Relaxed point defects in Nb5Sn3Ga (P63/mcm)

Each is one defect in a periodic cell, named by the atoms that it adds and removes. Nearby atoms may have rearranged, and its site needn't be the most stable one. Unless it was free, the lattice is the bulk crystal's, which may come from another functional.

One interstitial O atom (Ga2Nb10OSn6), relaxed in r2SCAN with the lattice free:
19
Lattice="0 0 -5.5611 -4.1171 -7.2783 0 -8.5087 0.1513 0" pbc="T T T"
Ga -8.481 0.1 -5.555
Nb -3.995 -2.616 -5.535
Nb -5.292 -5.369 -4.174
Sn -10.935 -4.48 -4.174
Sn -6.712 -2.851 -4.174
Nb -9.58 -1.888 -4.174
Nb -6.18 -0.063 -4.174
Sn -3.3 -0.007 -4.174
Nb -8.38 -4.861 -2.777
Nb -3.995 -2.616 -2.813
Ga -8.481 0.1 -2.792
Sn -9.563 -7.061 -1.393
Nb -6.344 -7.07 -1.393
Nb -3.174 -5.214 -1.393
Sn -5.861 -4.316 -1.393
Sn -9.925 -2.789 -1.393
Nb -7.299 -1.874 -1.393
O -3.787 -1.13 -1.393
Nb -8.38 -4.861 -0.01
